Relaxed crystal structures

RbLi2InBr4 (Amm2), relaxed in r2SCAN+rVV10:
{"group": "Amm2", "cell": {"a": 7.45, "b": 4.279, "c": 14.926}, "sites": [["Rb", "2a", 0, 0, 0.371], ["In", "2b", 0.5, 0, 0.6189], ["Li", "2a", 0, 0, 0.1086], ["Li", "2b", 0.5, 0, 0.8852], ["Br", "4c", 0.2539, 0, -0.0004], ["Br", "2a", 0, 0, 0.6953], ["Br", "2b", 0.5, 0, 0.2971]]}

RbLiY2S4 (R-3m), relaxed in r2SCAN+rVV10:
{"group": "R-3m", "cell": {"a": 3.97, "c": 41.265}, "sites": [["Rb", "3a", 0, 0, 0], ["Li", "3b", 0, 0, 0.5], ["Y", "6c", 0, 0, 0.76], ["S", "6c", 0, 0, 0.3901], ["S", "6c", 0, 0, 0.1299]]}

RbLiY2Se4 (R-3m), relaxed in r2SCAN+rVV10:
{"group": "R-3m", "cell": {"a": 4.122, "c": 43.062}, "sites": [["Rb", "3a", 0, 0, 0], ["Li", "3b", 0, 0, 0.5], ["Y", "6c", 0, 0, 0.7595], ["Se", "6c", 0, 0, 0.3891], ["Se", "6c", 0, 0, 0.13]]}

RbLiLa2S4 (R-3m), relaxed in r2SCAN+rVV10:
{"group": "R-3m", "cell": {"a": 4.224, "c": 41.194}, "sites": [["Rb", "3a", 0, 0, 0], ["Li", "3b", 0, 0, 0.5], ["La", "6c", 0, 0, 0.7601], ["S", "6c", 0, 0, 0.3889], ["S", "6c", 0, 0, 0.1311]]}

RbLiLu2S4 (R-3m), relaxed in r2SCAN+rVV10:
{"group": "R-3m", "cell": {"a": 3.876, "c": 41.154}, "sites": [["Rb", "3a", 0, 0, 0], ["Li", "3b", 0, 0, 0.5], ["Lu", "6c", 0, 0, 0.76], ["S", "6c", 0, 0, 0.3908], ["S", "6c", 0, 0, 0.1294]]}

RbLiSc2S4 (R-3m), relaxed in r2SCAN+rVV10:
{"group": "R-3m", "cell": {"a": 3.753, "c": 40.815}, "sites": [["Rb", "3a", 0, 0, 0], ["Li", "3b", 0, 0, 0.5], ["Sc", "6c", 0, 0, 0.7602], ["S", "6c", 0, 0, 0.392], ["S", "6c", 0, 0, 0.1286]]}
